Relaxed structures: I4/mmm Pt2Si(112) on P63/mmc WS2(0001)

3 cells of Pt2Si(112) on 8 of WS2(0001), with [1-10] along [1-100]; the film is strained by +3.6% and −1.5% in the plane and −1.1% along its normal. The learned potential PET-MAD placed the film on the substrate, for up to three pairs of terminations. DFT then relaxed up to 6 Å on each side of the interface, with the rest of the substrate held and the rest of the film rigid, and the same atoms of each slab alone.

The interface (36 Pt, 64 S, 18 Si and 32 W atoms), relaxed in r2SCAN+rVV10:
150
Lattice="0 5.4861 0 -12.6696 0 0 0 0 48" pbc="T T F"
S -11.085 0.913 6.878
S -7.917 0.913 6.878
S -4.75 0.913 6.878
S -1.583 0.913 6.878
S -9.501 3.656 6.878
S -6.334 3.656 6.878
S -3.166 3.656 6.878
S 0.001 3.656 6.878
W -9.503 1.827 8.439
W -6.335 1.827 8.439
W -3.168 1.827 8.439
W 0 1.827 8.439
W -11.086 4.57 8.439
W -7.919 4.57 8.439
W -4.752 4.57 8.439
W -1.584 4.57 8.439
S -11.086 0.914 10.002
S -7.918 0.914 10.002
S -4.751 0.914 10.002
S -1.584 0.914 10.002
S -9.502 3.657 10.002
S -6.335 3.657 10.002
S -3.167 3.657 10.002
S 0 3.657 10.002
S -9.502 1.829 13.054
S -6.335 1.829 13.054
S -3.167 1.829 13.054
S 0 1.829 13.054
S -11.086 4.572 13.054
S -7.918 4.572 13.054
S -4.751 4.572 13.054
S -1.584 4.572 13.054
W -11.086 0.914 14.616
W -7.918 0.914 14.616
W -4.751 0.914 14.616
W -1.584 0.914 14.616
W -9.502 3.657 14.616
W -6.335 3.657 14.616
W -3.167 3.657 14.616
W 0 3.657 14.616
S -9.502 1.829 16.178
S -6.335 1.829 16.178
S -3.167 1.829 16.178
S 0 1.829 16.178
S -11.086 4.572 16.178
S -7.918 4.572 16.178
S -4.751 4.572 16.178
S -1.584 4.572 16.178
S -11.086 0.914 19.264
S -7.918 0.914 19.264
S -4.751 0.914 19.264
S -1.584 0.914 19.264
S -9.502 3.657 19.264
S -6.335 3.657 19.264
S -3.167 3.657 19.264
S 0 3.657 19.264
W -9.502 1.829 20.826
W -6.335 1.829 20.826
W -3.167 1.829 20.826
W 0 1.829 20.826
W -11.086 4.572 20.826
W -7.918 4.572 20.826
W -4.751 4.572 20.826
W -1.584 4.572 20.826
S -11.086 0.914 22.388
S -7.918 0.914 22.388
S -4.751 0.914 22.388
S -1.584 0.914 22.388
S -9.502 3.657 22.388
S -6.335 3.657 22.388
S -3.167 3.657 22.388
S 0 3.657 22.388
S -3.158 1.808 25.442
S -7.916 4.571 25.444
S -4.746 4.568 25.436
S -12.662 1.815 25.464
S -9.501 1.802 25.456
S -6.334 1.805 25.453
S -11.087 4.549 25.457
S -1.565 4.55 25.452
W -11.081 0.884 27.025
W -7.915 0.904 27.032
W -4.743 0.905 27.017
W -1.583 0.886 27.017
W -12.662 3.646 27.036
W -9.496 3.641 27.004
W -6.329 3.644 26.995
W -3.162 3.646 26.997
S -9.525 1.833 28.588
S -6.32 1.842 28.601
S -3.146 1.835 28.564
S -0.002 1.795 28.575
S -11.046 4.541 28.614
S -7.904 4.539 28.563
S -4.753 4.548 28.56
S -1.609 4.547 28.61
Pt -6.171 1.891 31.127
Pt -1.886 4.642 31.11
Pt -10.359 1.894 31.208
Pt -10.461 4.668 31.17
Si -8.299 0.496 31.3
Si -4.059 0.474 31.305
Si -12.508 0.616 31.279
Pt -2.022 1.863 31.296
Pt -6.211 4.685 31.319
Si -10.575 3.267 33.145
Pt -8.422 1.896 33.232
Pt -4.242 1.899 33.222
Pt -12.666 1.95 33.238
Si -6.347 3.21 33.161
Si -2.109 3.317 33.157
Pt -12.66 4.65 33.204
Pt -8.48 4.59 33.22
Pt -4.191 4.593 33.24
Si -8.574 0.506 35.191
Si -4.348 0.514 35.193
Si -0.123 0.531 35.19
Pt -10.674 1.885 35.182
Pt -6.453 1.859 35.202
Pt -2.239 1.896 35.177
Pt -10.683 4.647 35.186
Pt -6.463 4.623 35.17
Pt -2.22 4.661 35.197
Pt -8.673 1.901 37.18
Pt -4.449 1.901 37.18
Pt -0.226 1.901 37.18
Si -10.783 3.263 37.183
Si -6.56 3.263 37.183
Si -2.337 3.263 37.183
Pt -8.674 4.623 37.181
Pt -4.45 4.623 37.181
Pt -0.227 4.623 37.181
Si -8.759 0.522 39.197
Si -4.536 0.522 39.197
Si -0.312 0.522 39.197
Pt -10.881 1.875 39.162
Pt -6.657 1.875 39.162
Pt -2.434 1.875 39.162
Pt -10.881 4.649 39.16
Pt -6.657 4.649 39.16
Pt -2.434 4.649 39.16
Pt -8.817 1.933 41.075
Pt -4.593 1.933 41.075
Pt -0.37 1.933 41.075
Pt -8.815 4.599 41.075
Pt -4.592 4.599 41.075
Pt -0.368 4.599 41.075
Si -10.924 3.266 41.194
Si -6.7 3.266 41.194
Si -2.477 3.266 41.194

The strained slab of I4/mmm Pt2Si(112) alone (36 Pt and 18 Si atoms), relaxed in r2SCAN+rVV10:
54
Lattice="0 5.4861 0 -12.6696 0 0 0 0 23.04" pbc="T T F"
Si -8.628 0.487 6.534
Si -4.405 0.487 6.534
Si -0.182 0.487 6.534
Pt -10.739 1.807 6.668
Pt -6.516 1.807 6.668
Pt -2.293 1.807 6.668
Pt -10.739 4.652 6.668
Pt -6.516 4.652 6.668
Pt -2.293 4.652 6.668
Si -10.761 3.23 8.545
Si -6.538 3.23 8.545
Si -2.315 3.23 8.545
Pt -8.648 1.878 8.567
Pt -4.424 1.878 8.567
Pt -0.201 1.878 8.567
Pt -8.648 4.581 8.567
Pt -4.424 4.581 8.567
Pt -0.201 4.581 8.567
Si -8.688 0.486 10.522
Si -4.465 0.486 10.522
Si -0.242 0.486 10.522
Pt -10.798 1.846 10.538
Pt -6.575 1.845 10.538
Pt -2.352 1.846 10.538
Pt -10.799 4.614 10.538
Pt -6.575 4.614 10.538
Pt -2.352 4.614 10.538
Pt -8.732 1.868 12.518
Pt -4.509 1.868 12.518
Pt -0.285 1.868 12.518
Si -10.842 3.23 12.521
Si -6.619 3.23 12.521
Si -2.396 3.23 12.521
Pt -8.733 4.59 12.519
Pt -4.51 4.59 12.519
Pt -0.286 4.59 12.519
Si -8.818 0.49 14.535
Si -4.595 0.49 14.535
Si -0.372 0.49 14.535
Pt -10.94 1.843 14.501
Pt -6.717 1.843 14.501
Pt -2.493 1.843 14.501
Pt -10.94 4.616 14.498
Pt -6.717 4.616 14.498
Pt -2.493 4.616 14.498
Pt -8.876 1.9 16.414
Pt -4.653 1.9 16.414
Pt -0.429 1.9 16.414
Pt -8.874 4.566 16.414
Pt -4.651 4.566 16.414
Pt -0.428 4.566 16.414
Si -10.983 3.234 16.533
Si -6.76 3.234 16.533
Si -2.537 3.234 16.533
